Relaxed crystal structures

VSeS (P63mc), relaxed in r2SCAN+rVV10:
{"group": "P6_3mc", "cell": {"a": 3.253, "c": 12.514}, "sites": [["V", "2b", "1/3", "2/3", 0.25], ["S", "2b", "1/3", "2/3", 0.6362], ["Se", "2b", "1/3", "2/3", 0.8808]]}

VSBr (P21/m), relaxed in r2SCAN+rVV10:
{"group": "P2_1/m", "cell": {"a": 4.882, "b": 3.547, "c": 7.624, "beta": 89.34}, "sites": [["V", "2e", 0.3062, 0.25, 0.1164], ["S", "2e", 0.7701, 0.25, 0.0934], ["Br", "2e", 0.7483, 0.25, 0.6484]]}

VSCl (P21/m), relaxed in r2SCAN+rVV10:
{"group": "P2_1/m", "cell": {"a": 4.902, "b": 3.449, "c": 7.07, "beta": 88.98}, "sites": [["V", "2e", 0.3057, 0.25, 0.1269], ["S", "2e", 0.7683, 0.25, 0.1052], ["Cl", "2e", 0.7485, 0.25, 0.6421]]}

CrSeS (C2/m), relaxed in r2SCAN+rVV10:
{"group": "C2/m", "cell": {"a": 11.761, "b": 3.394, "c": 5.93, "beta": 100.09}, "sites": [["Cr", "4i", 0.2482, 0, 0.2769], ["S", "4i", 0.3716, 0, 0.6262], ["Se", "4i", 0.1305, 0, 0.8799]]}

VSI (Pnma), relaxed in r2SCAN+rVV10:
{"group": "Pnma", "cell": {"a": 17.141, "b": 3.71, "c": 4.829}, "sites": [["V", "4c", 0.0515, 0.25, 0.3055], ["S", "4c", 0.0383, 0.25, 0.7729], ["I", "4c", 0.8315, 0.25, 0.7472]]}

VSI (C2/m), relaxed in r2SCAN+rVV10:
{"group": "C2/m", "cell": {"a": 13.791, "b": 3.696, "c": 6.295, "beta": 113.45}, "sites": [["V", "4i", 0.2487, 0, 0.3063], ["S", "4i", 0.361, 0, 0.6863], ["I", "4i", 0.1247, 0, 0.8088]]}

VSCl (F-43m), relaxed in r2SCAN+rVV10:
{"group": "F-43m", "cell": {"a": 9.717}, "sites": [["V", "16e", 0.1101, 0.1101, 0.1101], ["S", "16e", 0.874, 0.874, 0.874], ["Cl", "16e", 0.3692, 0.3692, 0.3692]]}

VSCl (C2/m), relaxed in r2SCAN+rVV10:
{"group": "C2/m", "cell": {"a": 12.974, "b": 3.469, "c": 5.883, "beta": 116.02}, "sites": [["V", "4i", 0.2472, 0, 0.2885], ["S", "4i", 0.3753, 0, 0.7047], ["Cl", "4i", 0.1396, 0, 0.8103]]}
